Relaxed structures from a DFT study of gaseous SiF4(PMe3); name: tetrafluoro(trimethylphosphine)silicon

They can include metastable forms and fragments. An ion may have rearranged or come apart. Learned potentials proposed many of the starting structures.

The neutral form of SiF4(PMe3) (3 C, 4 F, 9 H, 1 P and 1 Si atoms, singlet), relaxed in ωB97X-D3(BJ):
18
pbc="F F F"
Si -1.396 -0.1 1.731
F -0.367 -1.221 2.281
F -2.489 -0.513 0.612
F -2.408 -0.177 2.986
F -1.021 1.462 1.915
C -0.4 1.188 -1.421
P 0.119 0.009 -0.149
C 1.797 0.507 0.315
C 0.308 -1.574 -1.008
H -1.395 0.899 -1.789
H -0.477 2.188 -0.969
H 0.309 1.218 -2.261
H 2.193 -0.211 1.047
H 2.465 0.548 -0.558
H 1.755 1.497 0.792
H 0.682 -2.324 -0.296
H -0.677 -1.903 -1.37
H 1.003 -1.494 -1.858

The cation of SiF4(PMe3) (3 C, 4 F, 9 H, 1 P and 1 Si atoms, charge +1, doublet), relaxed in ωB97X-D3(BJ):
18
pbc="F F F"
Si -2.234 -0.151 2.257
F -3.647 0.475 2.44
F -1.129 0.974 2.247
F -1.91 -1.204 3.359
F -2.133 -0.84 0.835
C -0.305 1.319 -0.986
P 0.675 -0.039 -0.364
C 2.405 0.386 -0.207
C 0.414 -1.554 -1.277
H -1.358 1.013 -1.056
H -0.213 2.183 -0.312
H 0.065 1.596 -1.989
H 2.957 -0.45 0.247
H 2.815 0.592 -1.211
H 2.512 1.283 0.421
H 0.997 -2.368 -0.824
H -0.655 -1.811 -1.261
H 0.744 -1.405 -2.32

The anion of SiF4(PMe3) (3 C, 4 F, 9 H, 1 P and 1 Si atoms, charge -1, doublet), relaxed in ωB97X-D3(BJ):
18
pbc="F F F"
Si -2.789 -0.117 1.883
F -4.319 -0.801 1.723
F -2.077 -1.136 0.805
F -3.138 1.219 0.997
F -1.315 0.501 2.454
C -0.051 1.215 -0.665
P 1.659 0.647 -0.334
C 1.992 -0.274 -1.899
C 1.319 -0.764 0.788
H -0.481 1.635 0.256
H -0.038 1.999 -1.439
H -0.708 0.39 -0.983
H 2.947 -0.818 -1.817
H 1.188 -0.995 -2.125
H 2.078 0.436 -2.737
H 2.259 -1.292 1.016
H 0.886 -0.378 1.722
H 0.589 -1.466 0.356

The neutral form of SiF3(PMe3) (3 C, 3 F, 9 H, 1 P and 1 Si atoms, doublet), relaxed in ωB97X-D3(BJ):
17
pbc="F F F"
Si -1.684 -0.409 1.587
F -2.559 -1.394 2.53
F -2.845 0.373 0.784
F -1.092 0.63 2.672
C 1.55 -0.559 0.653
P 0.029 0.128 -0.058
C 0.599 1.684 -0.841
C -0.353 -0.933 -1.479
H 2.352 -0.608 -0.097
H 1.872 0.077 1.491
H 1.348 -1.567 1.042
H -0.243 2.147 -1.376
H 0.932 2.379 -0.057
H 1.426 1.507 -1.547
H 0.491 -0.971 -2.184
H -0.582 -1.948 -1.125
H -1.24 -0.538 -1.995

The cation of SiF3(PMe3) (3 C, 3 F, 9 H, 1 P and 1 Si atoms, charge +1, singlet), relaxed in ωB97X-D3(BJ):
17
pbc="F F F"
Si -0.762 0.009 1.964
F -0.597 -1.443 2.524
F -2.267 0.428 1.871
F 0.08 1.048 2.778
C 1.768 -0.523 -0.08
P 0.052 0 -0.133
C -0.075 1.66 -0.803
C -0.917 -1.146 -1.117
H 2.177 -0.532 -1.102
H 2.351 0.175 0.539
H 1.836 -1.533 0.349
H -1.128 1.977 -0.815
H 0.508 2.356 -0.182
H 0.32 1.669 -1.83
H -0.531 -1.158 -2.148
H -0.845 -2.157 -0.69
H -1.971 -0.83 -1.126

The anion of SiF3(PMe3) (3 C, 3 F, 9 H, 1 P and 1 Si atoms, charge -1, singlet), relaxed in ωB97X-D3(BJ):
17
pbc="F F F"
Si 1.263 -2.748 -1.147
F 1.398 -1.299 -1.986
F 1.75 -2.134 0.339
F -0.386 -2.625 -0.853
C -0.912 -0.093 1.578
P -0.666 1.448 0.605
C 1.154 1.377 0.36
C -1.226 0.866 -1.047
H -0.444 -0.962 1.091
H -0.477 0.039 2.582
H -1.991 -0.28 1.697
H 1.458 2.168 -0.344
H 1.658 1.566 1.321
H 1.476 0.4 -0.032
H -0.726 -0.069 -1.341
H -2.316 0.704 -1.025
H -1.014 1.643 -1.798
